Relaxed structures: Im-3m Li(110) on Fm-3m Co2MnGe(110)

8 cells of Li(110) on 3 of Co2MnGe(110), with [001] along [1-1-2]; the film is strained by −0.1% and −0.1% in the plane and +0.0% along its normal. The learned potential PET-MAD placed the film on the substrate, for up to three pairs of terminations. DFT then relaxed up to 6 Å on each side of the interface, with the rest of the substrate held and the rest of the film rigid, and the same atoms of each slab alone.

The interface (Co36Ge18Li40Mn18), relaxed in r2SCAN+rVV10:
112
Lattice="4.0087 5.6692 0 -8.0175 5.6692 0 0 0 35.84" pbc="T T F"
Co 0 1.417 6.92
Mn -2.004 2.835 6.92
Mn 2.004 2.835 6.92
Co -4.009 4.252 6.92
Co 0 4.252 6.92
Ge -6.013 5.669 6.92
Ge -2.004 5.669 6.92
Ge 2.004 5.669 6.92
Co -4.009 7.087 6.92
Co 0 7.087 6.92
Mn -2.004 8.504 6.92
Co -4.009 9.921 6.92
Mn 0 0 8.924
Co -2.004 1.417 8.924
Ge -4.009 2.835 8.924
Ge 0 2.835 8.924
Co -6.013 4.252 8.924
Co -2.004 4.252 8.924
Co 2.004 4.252 8.924
Mn -4.009 5.669 8.924
Mn 0 5.669 8.924
Co -6.013 7.087 8.924
Co -2.004 7.087 8.924
Ge -4.009 8.504 8.924
Co 0 1.417 10.929
Mn -2.004 2.835 10.929
Mn 2.004 2.835 10.929
Co -4.009 4.252 10.929
Co 0 4.252 10.929
Ge -6.013 5.669 10.929
Ge -2.004 5.669 10.929
Ge 2.004 5.669 10.929
Co -4.009 7.087 10.929
Co 0 7.087 10.929
Mn -2.004 8.504 10.929
Co -4.009 9.921 10.929
Ge -4.009 2.835 12.928
Ge 0.002 2.836 12.934
Co -6.009 4.26 12.926
Co -2.003 4.256 12.93
Co 2.008 4.255 12.931
Mn -8.015 5.67 12.931
Mn -4.008 5.671 12.932
Mn -0.003 5.666 12.928
Co -6.016 7.084 12.934
Co -2.007 7.082 12.929
Co 2.003 7.082 12.926
Ge -4.01 8.502 12.927
Co 0.004 1.412 14.935
Mn -2 2.831 14.904
Mn 2.001 2.838 14.913
Co -4.008 4.263 14.928
Co -0.009 4.263 14.934
Co -4.011 7.085 14.933
Co -0.004 7.069 14.923
Mn -2.008 8.513 14.894
Co -4.005 9.925 14.919
Ge -6.009 5.67 14.99
Ge -2.011 5.671 14.991
Ge 2.004 5.687 14.962
Co 2.005 4.226 16.857
Co -6.03 7.171 16.933
Co -2.011 7.235 16.933
Ge 0.015 8.461 16.881
Co -1.967 1.531 16.98
Ge 0.03 2.852 16.968
Co -2.029 4.128 16.968
Mn -4 5.67 16.988
Mn -0.037 5.659 17.002
Ge -4.054 8.496 16.959
Co -1.993 9.79 16.967
Mn -3.983 11.305 16.964
Li -0.261 1.191 19.246
Li 1.786 3.835 19.239
Li -4.213 3.891 19.202
Li -2.249 6.466 19.235
Li 0.828 6.82 19.248
Li -3.219 9.581 19.236
Li -1.15 3.886 19.276
Li -5.328 6.577 19.252
Li -6.284 5.327 21.837
Li -3.298 5.308 21.844
Li -0.253 5.333 21.834
Li 2.758 5.339 21.793
Li -4.294 8.144 21.826
Li -1.275 8.156 21.783
Li -2.25 2.526 21.852
Li 0.74 2.497 21.853
Li -0.248 1.069 24.379
Li -4.256 3.904 24.379
Li -1.25 3.904 24.379
Li 1.757 3.904 24.379
Li -5.259 6.739 24.379
Li -2.252 6.739 24.379
Li 0.754 6.739 24.379
Li -3.254 9.573 24.379
Li -2.247 2.49 26.795
Li 0.759 2.49 26.795
Li -6.256 5.324 26.795
Li -3.249 5.324 26.795
Li -0.243 5.324 26.795
Li 2.764 5.324 26.795
Li -4.252 8.159 26.795
Li -1.245 8.159 26.795
Li -0.256 1.086 29.157
Li -4.265 3.921 29.157
Li -1.259 3.921 29.157
Li 1.748 3.921 29.157
Li -5.267 6.755 29.157
Li -2.261 6.755 29.157
Li 0.746 6.755 29.157
Li -3.263 9.59 29.157

The strained slab of Im-3m Li(110) alone (Li40), relaxed in r2SCAN+rVV10:
40
Lattice="4.0087 5.6692 0 -8.0175 5.6692 0 0 0 23.04" pbc="T T F"
Li -0.262 1.123 6.745
Li -4.27 3.958 6.745
Li -1.264 3.958 6.745
Li 1.743 3.958 6.745
Li -5.272 6.793 6.745
Li -2.266 6.792 6.745
Li 0.741 6.793 6.745
Li -3.268 9.627 6.745
Li -2.254 2.528 9.105
Li 0.753 2.528 9.105
Li -6.262 5.362 9.105
Li -3.256 5.362 9.105
Li -0.249 5.362 9.105
Li 2.757 5.362 9.105
Li -4.258 8.197 9.105
Li -1.251 8.197 9.105
Li -0.252 1.105 11.517
Li -4.261 3.939 11.517
Li -1.254 3.939 11.517
Li 1.752 3.939 11.517
Li -5.263 6.774 11.517
Li -2.256 6.774 11.517
Li 0.75 6.774 11.517
Li -3.258 9.609 11.517
Li -2.251 2.525 13.933
Li 0.755 2.525 13.933
Li -6.26 5.36 13.933
Li -3.254 5.36 13.933
Li -0.247 5.36 13.933
Li 2.76 5.36 13.933
Li -4.256 8.195 13.933
Li -1.249 8.195 13.933
Li -0.261 1.122 16.294
Li -4.269 3.956 16.294
Li -1.263 3.956 16.294
Li 1.744 3.956 16.294
Li -5.271 6.791 16.294
Li -2.265 6.791 16.294
Li 0.742 6.791 16.294
Li -3.267 9.626 16.294
